Relaxed structures from a DFT study of the I2 stacking fault on (0001) in a random hcp Ru0.833Mo0.167 alloy

They can include metastable forms and reference structures, such as a clean host or a free molecule. Learned potentials proposed many of the starting structures, and made any amorphous part.

The alloy (Mo12Ru60), relaxed in r2SCAN:
72
Lattice="8.1755 -4.7201 0 0 9.4403 0 -1.3626 -0.7867 12.9904" pbc="T T T"
Ru 4.091 -2.381 1.105
Ru 6.766 -2.349 1.109
Mo 0.032 0.041 1.1
Ru 2.73 0.02 1.115
Ru 5.468 -0.002 1.1
Ru 1.339 2.324 1.077
Ru 4.073 2.334 1.094
Mo 6.84 2.3 1.127
Ru -0.01 4.704 1.112
Ru 2.734 4.729 1.101
Ru 5.434 4.712 1.057
Ru 1.375 7.064 1.099
Ru -0.018 3.143 3.25
Mo 2.714 3.125 3.153
Ru 5.46 3.143 3.246
Ru 1.347 5.513 3.243
Mo 4.12 5.511 3.233
Ru 6.82 -3.924 3.253
Ru 2.708 -1.591 3.253
Ru 5.451 -1.578 3.256
Ru 1.372 0.786 3.285
Ru 4.091 0.78 3.263
Ru 6.815 0.786 3.271
Ru 0.005 7.865 3.254
Ru 6.82 -2.364 5.375
Ru 4.088 -2.347 5.38
Ru -0.013 0.012 5.379
Ru 2.721 -0.002 5.372
Ru 5.459 0.002 5.398
Mo 4.112 2.349 5.39
Ru 6.81 2.343 5.366
Ru 1.351 2.368 5.387
Ru -0.009 4.709 5.381
Ru 5.463 4.72 5.41
Ru 1.38 7.073 5.401
Mo 2.711 4.762 5.457
Mo 1.344 0.812 7.512
Ru -0.003 7.864 7.54
Ru 6.824 -3.918 7.563
Ru 2.734 -1.598 7.551
Ru 5.46 -1.589 7.553
Mo 4.132 0.779 7.616
Ru 6.815 0.799 7.566
Ru -0.009 3.146 7.562
Ru 2.719 3.15 7.576
Ru 5.486 3.148 7.559
Ru 1.357 5.507 7.572
Ru 4.091 5.526 7.557
Ru 4.092 -2.352 9.7
Ru 6.821 -2.355 9.688
Mo -0.011 0.013 9.747
Ru 2.71 0 9.708
Ru 5.465 -0.012 9.718
Ru 6.796 2.344 9.695
Ru 1.351 2.365 9.709
Ru 4.096 2.384 9.662
Ru -0.015 4.704 9.691
Ru 2.73 4.738 9.691
Ru 5.439 4.716 9.686
Mo 1.38 7.07 9.661
Ru 6.784 -3.884 11.845
Mo 4.08 0.844 11.794
Ru 6.857 0.8 11.845
Ru -0.019 3.122 11.832
Ru 5.444 3.15 11.836
Ru 2.731 3.169 11.848
Ru 1.361 5.537 11.828
Ru 4.096 5.488 11.827
Mo 2.708 -1.611 11.929
Ru 5.467 -1.577 11.854
Ru 1.324 0.812 11.865
Ru -0.022 7.835 11.868

The alloy (Mo12Ru60), relaxed in r2SCAN:
72
Lattice="8.1755 -4.7201 0 0 9.4403 0 0 -1.5734 12.9908" pbc="T T T"
Ru 6.805 -3.919 1.008
Ru 2.724 -1.613 1.04
Ru 5.417 -1.606 1.006
Ru 8.161 -1.547 1.019
Ru 4.118 0.765 1.038
Ru 6.822 0.798 1.023
Mo 1.417 0.85 1.002
Ru 2.719 3.155 1.019
Ru 5.416 3.175 1.005
Ru 1.357 5.488 1.018
Ru 4.117 5.549 1.013
Mo 8.094 3.082 1.057
Mo 4.002 2.279 3.119
Mo 5.545 4.756 3.201
Ru 4.064 -2.361 3.267
Ru 6.827 -2.388 3.276
Ru 0.015 0.007 3.276
Ru 2.758 -0.027 3.287
Ru 5.441 -0.019 3.269
Ru 1.325 2.388 3.285
Ru 6.801 2.365 3.274
Ru 0.042 4.736 3.259
Ru 2.706 4.722 3.276
Ru 1.34 7.038 3.267
Ru 5.447 -3.134 5.419
Ru 1.359 -0.788 5.419
Ru 4.087 -0.784 5.404
Ru 6.824 -0.781 5.421
Ru 0.001 1.569 5.407
Ru 2.719 1.583 5.406
Mo 5.472 1.575 5.406
Ru 8.169 1.557 5.42
Ru 1.354 3.924 5.403
Ru 6.822 3.932 5.418
Ru 2.737 6.292 5.423
Mo 4.093 3.973 5.454
Ru 6.822 -2.378 7.534
Mo 2.7 0.026 7.482
Ru 0.002 4.73 7.536
Ru 5.45 4.728 7.535
Ru 1.36 7.077 7.525
Ru 4.098 -2.389 7.552
Ru 0.011 0.007 7.56
Mo 5.498 -0.008 7.618
Ru 1.353 2.358 7.55
Ru 4.08 2.362 7.572
Ru 6.837 2.361 7.551
Ru 2.725 4.709 7.554
Ru 5.448 -3.145 9.735
Ru 4.077 -0.792 9.719
Ru 6.834 -0.802 9.728
Ru 0.003 1.578 9.718
Ru 2.71 1.585 9.737
Ru 5.456 1.596 9.704
Ru 8.15 1.555 9.732
Ru 1.352 3.919 9.725
Ru 4.096 3.946 9.721
Ru 6.805 3.933 9.721
Mo 2.733 6.258 9.658
Mo 1.351 -0.764 9.794
Ru 2.73 0.027 11.846
Mo 5.498 0.036 11.85
Ru 1.347 2.35 11.847
Ru 4.066 2.377 11.845
Ru 6.824 2.367 11.843
Ru 5.449 4.711 11.84
Ru 8.169 -4.698 11.872
Mo 4.07 -2.378 11.902
Ru 6.809 -2.361 11.865
Ru 0.024 4.728 11.851
Ru 2.733 4.725 11.865
Ru 1.351 7.079 11.871

The alloy (Mo12Ru60), relaxed in r2SCAN:
72
Lattice="8.1755 -4.7201 0 0 9.4403 0 1.3626 -0.7867 12.9864" pbc="T T T"
Ru 5.453 -1.577 1.011
Ru 8.174 -1.56 1.04
Mo 1.371 0.804 1.015
Ru 4.095 0.788 1.042
Ru 6.819 0.781 1.017
Mo 8.128 3.122 1.042
Ru 2.708 3.153 1.015
Ru 5.429 3.154 1.017
Ru 1.376 5.499 1.041
Ru 4.097 5.516 1.031
Ru 6.806 5.5 1.023
Ru 2.731 7.851 1.056
Ru 8.171 -3.162 3.191
Mo 5.489 -3.066 3.153
Ru 4.09 -0.771 3.158
Ru 6.804 -0.793 3.197
Ru 2.743 1.587 3.209
Ru 5.457 1.564 3.158
Ru 8.229 1.582 3.174
Ru 1.37 3.909 3.166
Mo 4.045 3.87 3.185
Ru 6.839 3.944 3.221
Ru 2.689 6.283 3.181
Ru 1.329 8.616 3.182
Ru 8.174 -4.709 5.405
Ru 6.849 -2.33 5.435
Ru 2.714 0.011 5.441
Ru 5.448 -0.034 5.385
Ru 8.173 0.003 5.449
Ru 1.386 2.332 5.418
Ru 4.071 2.35 5.418
Mo 6.815 2.33 5.363
Ru 2.704 4.722 5.427
Ru 1.366 7.053 5.419
Ru 4.073 7.069 5.445
Mo 5.452 4.773 5.462
Mo 4.079 0.807 7.514
Ru 6.817 -3.935 7.579
Ru 5.46 -1.593 7.559
Ru 8.182 -1.589 7.57
Ru 1.366 0.79 7.585
Mo 6.85 0.79 7.624
Ru 2.718 3.145 7.572
Ru 5.451 3.149 7.582
Ru 8.192 3.153 7.573
Ru 1.367 5.521 7.577
Ru 4.082 5.492 7.58
Ru 2.721 7.864 7.587
Mo 4.104 7.05 9.641
Ru 6.818 -2.356 9.702
Ru 5.444 -0.015 9.718
Ru 8.191 -0.012 9.707
Ru 1.373 2.365 9.698
Ru 4.077 2.373 9.716
Ru 6.81 2.379 9.698
Ru 2.722 4.709 9.718
Ru 5.456 4.732 9.715
Ru 8.165 4.721 9.712
Ru 1.329 7.063 9.715
Mo 2.702 0.029 9.773
Mo 5.435 -1.589 11.948
Ru 8.185 -1.574 11.875
Ru 1.345 0.816 11.902
Ru 4.09 0.817 11.863
Mo 6.854 0.824 11.878
Ru 2.713 3.141 11.885
Ru 5.431 3.156 11.894
Ru 8.178 3.157 11.855
Ru 1.384 5.51 11.872
Ru 4.086 5.52 11.888
Ru 6.814 5.498 11.876
Ru 2.712 7.851 11.879

The alloy (Mo12Ru60), relaxed in r2SCAN:
72
Lattice="8.1755 -4.7201 0 0 9.4403 0 -1.3626 0.7867 12.9876" pbc="T T T"
Ru 6.812 -3.931 1.038
Ru 2.701 3.151 1.029
Ru 5.446 -1.584 1.055
Mo 1.378 0.816 1.053
Ru 4.102 0.783 1.078
Ru 6.822 0.788 1.061
Ru 5.432 3.137 1.054
Ru -0.002 3.164 1.062
Ru 1.379 5.498 1.057
Ru 4.091 5.524 1.061
Mo -0.035 7.828 1.072
Ru 2.741 7.845 1.064
Ru 1.365 -0.787 3.172
Ru 4.081 -0.796 3.181
Ru 6.813 -0.793 3.191
Ru 0.004 1.58 3.177
Ru 2.739 1.573 3.207
Ru 5.452 1.564 3.17
Ru 1.354 3.94 3.191
Mo 4.069 3.895 3.154
Ru 6.827 3.93 3.197
Ru 0.007 6.29 3.205
Ru 2.712 6.292 3.193
Mo 5.474 6.276 3.192
Ru 2.754 -1.577 5.334
Ru 5.436 -1.552 5.329
Ru 1.353 0.801 5.311
Ru 4.101 0.792 5.336
Ru 6.789 0.786 5.339
Ru 0.007 3.133 5.32
Mo 5.549 3.129 5.35
Ru 1.356 5.466 5.33
Ru 0.023 7.856 5.322
Ru 6.848 -3.914 5.374
Ru 2.691 3.131 5.353
Mo 4.008 5.555 5.467
Mo 1.31 2.364 7.502
Ru 6.811 -2.364 7.586
Ru 2.746 -0.021 7.575
Ru 5.46 -0.002 7.571
Mo 4.139 2.372 7.612
Ru 6.826 2.357 7.577
Ru -0.008 4.718 7.605
Ru 2.711 4.732 7.6
Ru 5.481 4.758 7.588
Ru 1.378 7.061 7.585
Ru 4.055 7.096 7.602
Ru -0.026 9.427 7.578
Ru 5.437 -3.139 9.741
Ru 4.093 -0.784 9.748
Ru 6.818 -0.782 9.733
Ru 2.717 1.576 9.719
Ru 5.46 1.562 9.739
Ru 1.356 3.934 9.748
Ru 4.074 3.947 9.741
Ru 6.784 3.912 9.744
Ru -0.004 6.287 9.74
Mo 1.374 8.634 9.658
Mo -0.017 1.598 9.79
Ru 2.729 6.304 9.762
Mo 4.124 2.388 11.85
Ru 6.798 -2.332 11.877
Mo 2.71 -0.013 11.915
Ru 5.46 0 11.868
Ru 1.369 2.381 11.869
Ru 6.833 2.361 11.866
Ru -0.012 4.718 11.868
Ru 2.71 4.726 11.893
Ru 5.455 4.73 11.854
Ru 1.361 7.091 11.855
Ru 4.091 7.071 11.878
Ru -0.016 9.431 11.867

The alloy (Mo12Ru60), relaxed in r2SCAN:
72
Lattice="8.1755 -4.7201 0 0 9.4403 0 0 1.5734 12.9891" pbc="T T T"
Ru 5.443 -1.571 1.025
Mo 1.369 0.81 1.021
Ru 6.821 0.784 1.037
Ru 2.694 3.147 1.013
Ru 5.442 3.136 1.049
Mo 8.143 3.111 1.034
Ru 1.375 5.495 1.042
Ru 6.812 5.507 1.031
Ru 8.171 -1.557 1.054
Ru 4.097 0.781 1.082
Ru 4.086 5.526 1.056
Ru 2.734 7.852 1.061
Mo 4.062 3.899 3.125
Ru 4.074 -0.802 3.189
Ru 6.818 -0.795 3.239
Ru 0.014 1.591 3.221
Ru 2.731 1.577 3.249
Ru 5.456 1.565 3.205
Ru 1.34 3.933 3.21
Ru 6.82 3.92 3.236
Ru 0.008 6.301 3.221
Ru 2.712 6.301 3.234
Mo 5.486 6.299 3.202
Ru 1.365 8.65 3.224
Ru 5.448 -1.546 5.345
Ru 1.35 0.789 5.321
Ru 6.814 0.8 5.34
Ru 8.17 3.14 5.328
Ru 2.713 3.161 5.348
Ru 1.357 5.503 5.349
Ru 4.082 0.79 5.354
Ru 0.011 3.144 5.367
Mo 5.463 3.14 5.386
Ru 6.821 5.515 5.369
Mo 4.077 5.551 5.415
Ru 2.742 7.864 5.355
Mo 2.712 1.616 7.445
Ru 4.11 -0.819 7.492
Ru 6.838 -0.824 7.503
Ru 0.031 1.555 7.506
Ru 8.166 1.592 7.477
Ru 4.068 3.946 7.544
Ru 6.842 3.946 7.506
Ru 1.366 3.971 7.489
Ru 2.712 6.288 7.533
Ru 5.46 6.306 7.488
Ru 1.352 8.648 7.483
Mo 5.514 1.484 7.6
Mo 2.714 -0.107 9.645
Ru 6.816 -2.329 9.746
Ru 8.159 -0.011 9.746
Ru 4.093 2.404 9.714
Ru 6.801 2.403 9.748
Ru 5.442 4.687 9.734
Ru 5.461 -0.02 9.76
Mo 1.32 2.434 9.8
Ru 2.743 4.718 9.751
Ru 8.155 4.689 9.759
Ru 1.355 7.072 9.764
Ru 4.084 7.103 9.776
Ru 5.45 -1.591 11.914
Ru 8.164 -1.549 11.904
Ru 1.364 0.789 11.876
Mo 4.06 0.773 11.914
Ru 6.826 0.787 11.899
Ru 2.736 3.15 11.91
Mo 5.475 3.163 11.908
Ru 1.349 5.501 11.89
Ru 4.08 5.51 11.906
Ru 6.811 5.508 11.888
Ru 0.017 7.865 11.896
Ru 2.725 7.877 11.897

The alloy (Mo12Ru60), relaxed in r2SCAN:
72
Lattice="8.1755 -4.7201 0 0 9.4403 0 1.3626 0.7867 12.987" pbc="T T T"
Ru 5.433 -1.568 1.049
Ru 8.165 -1.57 1.086
Mo 1.374 0.798 1.067
Ru 4.096 0.782 1.078
Ru 6.817 0.783 1.069
Ru 2.697 3.131 1.051
Ru 5.431 3.134 1.096
Mo 8.143 3.108 1.055
Ru 1.378 5.49 1.074
Ru 4.088 5.526 1.071
Ru 6.819 5.502 1.057
Ru 2.726 7.854 1.101
Mo 4.062 3.911 3.12
Ru 8.186 -3.135 3.205
Ru 4.071 -0.803 3.18
Ru 6.811 -0.792 3.214
Ru 2.735 1.578 3.248
Ru 5.452 1.561 3.204
Ru 8.189 1.578 3.209
Ru 1.339 3.931 3.197
Ru 6.827 3.927 3.22
Ru 2.708 6.296 3.21
Mo 5.49 6.31 3.164
Ru 1.367 8.649 3.221
Ru 5.448 -1.554 5.379
Ru 8.183 -1.575 5.384
Ru 1.351 0.798 5.358
Ru 4.082 0.779 5.362
Ru 6.823 0.791 5.37
Mo 5.468 3.13 5.397
Ru 8.171 3.133 5.351
Ru 2.706 3.151 5.385
Ru 1.353 5.495 5.38
Mo 4.071 5.546 5.447
Ru 6.821 5.51 5.408
Ru 2.743 7.865 5.404
Ru 8.191 -3.129 7.507
Ru 4.091 -0.799 7.501
Ru 6.826 -0.796 7.51
Mo 2.717 1.58 7.493
Mo 5.493 1.57 7.548
Ru 8.176 1.584 7.512
Ru 1.358 3.939 7.512
Ru 4.093 3.934 7.521
Ru 6.841 3.942 7.517
Ru 2.716 6.304 7.529
Ru 5.452 6.303 7.509
Ru 1.372 8.654 7.498
Ru 5.481 -1.56 9.645
Ru 8.172 -1.569 9.644
Ru 8.177 3.126 9.639
Ru 1.337 5.486 9.65
Ru 4.088 5.52 9.64
Mo 1.281 0.802 9.733
Ru 4.089 0.828 9.686
Ru 6.837 0.77 9.694
Ru 5.445 3.147 9.661
Ru 2.73 3.15 9.683
Ru 6.784 5.513 9.67
Mo 2.767 7.842 9.692
Ru 6.828 -2.395 11.922
Ru 2.721 0.003 11.892
Mo 5.373 -0.044 11.887
Ru 8.211 0.001 11.913
Ru 1.397 2.408 11.912
Ru 4.076 2.358 11.862
Mo 6.867 2.41 11.905
Ru 2.685 4.705 11.925
Ru 5.454 4.738 11.939
Ru 8.14 4.731 11.87
Ru 1.388 7.043 11.908
Ru 4.09 7.098 11.903

The alloy (Mo12Ru60), relaxed in r2SCAN:
72
Lattice="8.1758 -4.7203 0 0 9.4406 0 -1.3626 -0.7867 12.9829" pbc="T T T"
Mo 1.266 7.115 1.018
Ru 4.158 -2.357 1.106
Ru 6.787 -2.352 1.098
Ru 0.019 0.003 1.121
Ru 5.477 -0.018 1.075
Ru 2.695 0.059 1.093
Ru 1.372 2.346 1.121
Ru 6.786 2.335 1.115
Ru 4.064 2.37 1.081
Ru -0.031 4.728 1.135
Mo 2.778 4.682 1.102
Ru 5.476 4.741 1.117
Mo 2.733 -1.623 3.177
Ru 6.827 0.801 3.25
Ru 0.005 3.142 3.248
Ru 5.443 3.149 3.242
Ru 4.083 5.5 3.245
Ru 6.82 -3.927 3.268
Ru 5.467 -1.562 3.251
Ru 1.346 0.781 3.269
Mo 4.12 0.792 3.261
Ru 2.704 3.138 3.275
Ru 1.383 5.502 3.26
Ru -0.03 7.893 3.251
Mo 4.122 -2.363 5.423
Ru 6.806 -2.359 5.355
Ru -0.005 0.011 5.406
Ru 2.727 0.018 5.384
Ru 5.452 0.005 5.4
Ru 1.357 2.363 5.394
Ru 4.091 2.364 5.384
Ru 6.801 2.354 5.38
Ru -0.023 4.711 5.389
Ru 2.724 4.723 5.373
Ru 5.455 4.701 5.388
Mo 1.324 7.079 5.355
Ru 4.078 0.778 7.534
Ru -0.008 3.135 7.529
Mo 2.75 3.114 7.532
Ru 0 7.861 7.55
Ru 6.798 -3.936 7.552
Ru 2.73 -1.564 7.57
Ru 5.464 -1.577 7.594
Ru 1.355 0.775 7.561
Ru 6.807 0.804 7.565
Ru 5.479 3.157 7.568
Mo 1.331 5.495 7.597
Ru 4.11 5.509 7.562
Ru 4.089 -2.356 9.686
Ru 6.817 -2.373 9.676
Mo -0.008 -0.019 9.702
Ru 2.746 0.008 9.698
Ru 5.435 -0.008 9.685
Ru 4.111 2.343 9.684
Mo 1.366 2.4 9.718
Ru 6.816 2.366 9.689
Ru -0.021 4.711 9.696
Ru 2.729 4.724 9.703
Ru 5.443 4.713 9.707
Ru 1.382 7.065 9.679
Ru 6.818 -3.931 11.835
Mo 5.519 -1.575 11.847
Ru 4.082 0.816 11.835
Ru 6.825 0.795 11.829
Ru 2.803 3.15 11.834
Ru 5.435 3.151 11.835
Ru 1.352 5.482 11.813
Mo 2.625 -1.566 11.866
Ru 1.353 0.821 11.869
Ru -0.043 3.142 11.863
Ru 4.107 5.491 11.856
Ru 0.02 7.859 11.856

The alloy (Mo12Ru60), relaxed in r2SCAN:
72
Lattice="8.1758 -4.7203 0 0 9.4406 0 0 -1.5734 12.9834" pbc="T T T"
Ru 6.801 -3.907 1.026
Ru 5.49 -1.595 1.047
Ru 1.385 0.778 1.003
Ru 4.091 0.816 1.038
Ru 6.841 0.764 1.005
Ru 2.735 3.128 0.991
Ru 5.429 3.125 1.021
Ru 8.147 3.14 1.001
Mo 4.134 5.438 0.973
Ru 1.326 5.525 1.014
Ru 8.151 -1.565 1.051
Mo 2.628 -1.548 1.105
Mo 4.095 -2.359 3.205
Ru 6.847 -2.369 3.245
Mo 5.472 0.065 3.236
Ru 5.494 4.69 3.242
Ru 8.17 -4.695 3.283
Ru 2.71 0.009 3.286
Ru 1.354 2.346 3.275
Ru 4.063 2.388 3.278
Ru 6.818 2.365 3.275
Ru 0.031 4.711 3.264
Ru 2.718 4.723 3.261
Ru 1.32 7.088 3.254
Mo 5.467 -3.16 5.426
Ru 8.167 -3.152 5.401
Ru 1.356 -0.774 5.421
Ru 4.087 -0.772 5.411
Ru 6.806 -0.785 5.421
Ru 2.722 1.575 5.424
Ru 5.447 1.57 5.407
Ru 8.163 1.558 5.413
Ru 1.346 3.929 5.42
Ru 6.819 3.916 5.419
Ru 4.085 3.951 5.395
Mo 2.697 6.285 5.388
Ru 8.158 -4.721 7.529
Ru 2.72 -0.016 7.547
Ru 5.44 -0.007 7.519
Ru 8.17 0.015 7.545
Mo 4.117 2.336 7.492
Ru 1.356 2.352 7.53
Ru 5.474 4.719 7.547
Ru 1.362 7.077 7.526
Ru 6.83 -2.358 7.571
Ru 4.092 -2.345 7.579
Ru 6.834 2.369 7.554
Mo 2.693 4.713 7.579
Ru 5.457 -3.142 9.674
Mo 1.338 -0.807 9.731
Ru 4.117 -0.777 9.734
Ru 6.805 -0.783 9.723
Ru 0.003 1.567 9.705
Mo 2.721 1.609 9.749
Ru 5.476 1.564 9.727
Ru 1.342 3.932 9.719
Ru 4.086 3.934 9.743
Ru 6.808 3.922 9.726
Ru 0 6.294 9.725
Ru 2.741 6.285 9.716
Mo 4.074 -2.35 11.837
Ru 5.457 0.005 11.845
Ru 4.099 2.351 11.838
Ru 2.731 4.709 11.838
Ru 5.469 4.721 11.842
Ru 8.173 -4.728 11.852
Mo 6.847 -2.349 11.852
Ru 2.714 -0.006 11.86
Ru 1.358 2.366 11.877
Ru 6.81 2.377 11.863
Ru 0.015 4.736 11.855
Ru 1.374 7.078 11.862

The alloy (Mo12Ru60), relaxed in r2SCAN:
72
Lattice="8.1758 -4.7203 0 0 9.4406 0 1.3626 -0.7867 12.9842" pbc="T T T"
Ru 5.462 -1.567 1.041
Ru 8.182 -1.578 1.041
Ru 1.374 0.785 1.033
Ru 4.099 0.794 1.039
Ru 6.8 0.778 1.028
Ru 2.723 3.147 1.027
Ru 8.147 3.139 1.036
Ru 5.45 3.16 1.012
Ru 1.347 5.5 1.016
Mo 4.114 5.521 1.033
Ru 6.821 5.499 1.013
Mo 2.695 -1.546 1.055
Ru 8.199 -3.127 3.163
Mo 4.12 -0.809 3.236
Ru 6.848 -0.787 3.158
Ru 2.7 1.571 3.165
Ru 8.211 1.571 3.167
Mo 5.491 1.658 3.191
Ru 1.36 3.898 3.17
Ru 4.079 3.949 3.195
Ru 6.802 3.929 3.176
Ru 2.697 6.271 3.178
Ru 5.477 6.261 3.205
Ru 1.352 8.633 3.179
Mo 6.848 -2.356 5.415
Ru 2.701 0.016 5.445
Ru 5.451 0.029 5.412
Ru 1.337 2.346 5.411
Ru 6.832 2.342 5.417
Ru 4.074 2.353 5.432
Ru 2.701 4.698 5.417
Ru 5.443 4.688 5.382
Ru 8.16 4.71 5.437
Ru 1.37 7.087 5.414
Mo 4.017 7.053 5.406
Ru 8.165 0.018 5.45
Mo 5.474 3.114 7.524
Ru 6.821 -3.934 7.565
Ru 2.729 -1.571 7.571
Ru 5.453 -1.564 7.594
Ru 8.181 -1.564 7.582
Ru 1.344 0.791 7.572
Ru 4.087 0.772 7.564
Ru 6.809 0.781 7.568
Ru 2.721 3.141 7.574
Ru 8.194 3.158 7.587
Ru 1.362 5.521 7.575
Mo 4.071 5.501 7.587
Ru 4.104 -2.366 9.721
Ru 6.82 -2.36 9.669
Mo 2.702 -0.018 9.704
Ru 5.474 0.017 9.718
Ru 8.169 0.006 9.718
Ru 1.361 2.356 9.684
Mo 4.083 2.398 9.731
Ru 6.833 2.353 9.698
Ru 2.7 4.722 9.697
Ru 5.453 4.724 9.749
Ru 8.166 4.712 9.699
Ru 1.365 7.076 9.708
Mo 5.44 -1.556 11.839
Ru 6.831 -3.941 11.877
Mo 8.216 -1.562 11.873
Ru 1.354 0.778 11.893
Ru 4.07 0.79 11.886
Ru 6.812 0.8 11.881
Ru 2.718 3.149 11.915
Ru 5.454 3.145 11.866
Ru 8.175 3.162 11.883
Ru 1.378 5.532 11.89
Ru 4.081 5.489 11.853
Ru 2.726 7.863 11.896

The alloy (Mo12Ru60), relaxed in r2SCAN:
72
Lattice="8.1758 -4.7203 0 0 9.4406 0 -1.3626 0.7867 12.9826" pbc="T T T"
Ru 1.339 5.493 1.048
Ru 5.472 -1.555 1.064
Ru 1.371 0.789 1.051
Ru 4.097 0.807 1.058
Ru 6.809 0.779 1.054
Ru 0.007 3.141 1.082
Ru 2.718 3.145 1.055
Ru 5.45 3.15 1.054
Mo 4.119 5.51 1.056
Ru 6.827 5.496 1.06
Ru -0.036 7.861 1.055
Mo 2.67 7.888 1.08
Ru 1.331 -0.768 3.188
Mo 4.087 -0.84 3.175
Ru 6.835 -0.773 3.179
Ru -0.002 1.576 3.192
Ru 2.713 1.569 3.189
Mo 5.481 1.581 3.228
Ru 1.365 3.924 3.175
Ru 4.079 3.926 3.182
Ru 6.801 3.924 3.182
Ru 0.027 6.308 3.184
Ru 2.741 6.28 3.187
Ru 5.446 6.291 3.192
Ru 1.364 0.778 5.327
Ru 6.824 0.807 5.329
Ru 0.007 3.135 5.345
Ru 2.772 3.129 5.318
Ru 1.329 5.468 5.342
Ru 4.095 5.497 5.318
Ru 6.838 5.491 5.325
Ru -0.014 7.85 5.332
Mo 5.568 -1.569 5.403
Ru 4.071 0.808 5.354
Ru 5.409 3.147 5.36
Mo 2.646 7.832 5.389
Mo 2.823 4.716 7.484
Ru 6.795 -2.354 7.575
Ru 4.103 -2.341 7.593
Ru 2.717 0.016 7.606
Ru 5.456 0 7.59
Ru 1.373 2.347 7.58
Ru 4.064 2.376 7.576
Ru 6.786 2.367 7.591
Ru -0.017 4.701 7.573
Ru 5.482 4.755 7.605
Mo 1.268 7.09 7.625
Ru 0.017 9.424 7.55
Ru 4.092 -0.781 9.726
Ru 6.818 -0.794 9.721
Mo -0.013 1.557 9.736
Ru 2.742 1.586 9.741
Ru 4.102 3.931 9.733
Ru 6.816 3.934 9.725
Mo 1.361 3.983 9.717
Ru -0.031 6.293 9.734
Ru 2.72 6.298 9.747
Ru 5.442 6.283 9.735
Ru 1.379 -0.789 9.753
Ru 5.439 1.58 9.756
Mo 2.709 0.014 11.846
Mo 5.491 0.011 11.83
Ru 1.359 7.057 11.85
Ru 6.804 -2.367 11.883
Ru -0.004 0.004 11.864
Ru 1.342 2.372 11.864
Ru 4.088 2.379 11.878
Ru 6.826 2.384 11.874
Ru -0.007 4.716 11.889
Ru 2.725 4.718 11.856
Ru 5.45 4.734 11.865
Ru 4.098 7.064 11.873

The alloy (Mo12Ru60), relaxed in r2SCAN:
72
Lattice="8.1758 -4.7203 0 0 9.4406 0 0 1.5734 12.9844" pbc="T T T"
Ru 1.376 0.788 1.033
Ru 4.095 0.815 1.046
Ru 6.805 0.779 1.026
Ru 8.14 3.139 1.045
Ru 5.453 3.155 1.034
Ru 1.329 5.488 1.044
Mo 4.119 5.509 1.029
Ru 6.833 5.504 1.031
Ru 5.474 -1.566 1.066
Ru 0.003 3.139 1.059
Ru 2.717 3.144 1.054
Mo 2.662 7.882 1.068
Mo 4.097 -0.816 3.148
Ru 8.172 -3.143 3.23
Ru 6.838 -0.781 3.204
Ru 2.713 1.575 3.23
Mo 5.485 1.594 3.239
Ru 1.36 3.924 3.199
Ru 4.068 3.928 3.231
Ru 6.808 3.93 3.21
Ru 0.027 6.307 3.222
Ru 2.734 6.276 3.214
Ru 5.458 6.278 3.228
Ru 1.315 8.677 3.22
Ru 8.167 -1.572 5.34
Ru 1.367 0.801 5.341
Ru 6.811 0.788 5.337
Ru 2.723 3.155 5.346
Ru 4.085 5.506 5.343
Mo 2.688 7.867 5.339
Mo 5.464 -1.585 5.4
Ru 4.086 0.815 5.356
Ru 8.169 3.131 5.364
Ru 5.442 3.161 5.358
Ru 1.348 5.49 5.355
Ru 6.821 5.49 5.359
Ru 8.144 -3.11 7.484
Ru 4.08 -0.761 7.517
Ru 6.864 -0.824 7.52
Ru 2.724 1.545 7.507
Ru 5.441 1.576 7.482
Mo 4.137 3.847 7.514
Ru 1.34 3.928 7.483
Ru 6.817 3.948 7.487
Ru 0.025 6.293 7.505
Mo 2.699 6.35 7.506
Ru 5.488 6.289 7.508
Ru 1.355 8.65 7.505
Ru 6.798 -2.351 9.746
Ru 2.721 -0.034 9.742
Ru 5.477 0.013 9.734
Mo 1.367 2.293 9.726
Ru 4.118 2.348 9.741
Ru 0.006 4.729 9.709
Ru 1.301 7.096 9.742
Ru 6.803 2.342 9.761
Ru 5.463 4.735 9.754
Ru 8.159 4.731 9.759
Mo 2.738 4.778 9.774
Ru 4.104 7.078 9.764
Ru 5.46 -1.589 11.896
Ru 1.368 0.795 11.894
Mo 4.065 0.802 11.864
Mo 6.848 0.798 11.873
Ru 0 3.14 11.902
Ru 2.707 3.158 11.887
Ru 5.454 3.155 11.888
Ru 1.356 5.508 11.895
Ru 4.092 5.501 11.913
Ru 6.814 5.518 11.89
Ru 2.727 7.84 11.899
Ru 0.018 7.887 11.903
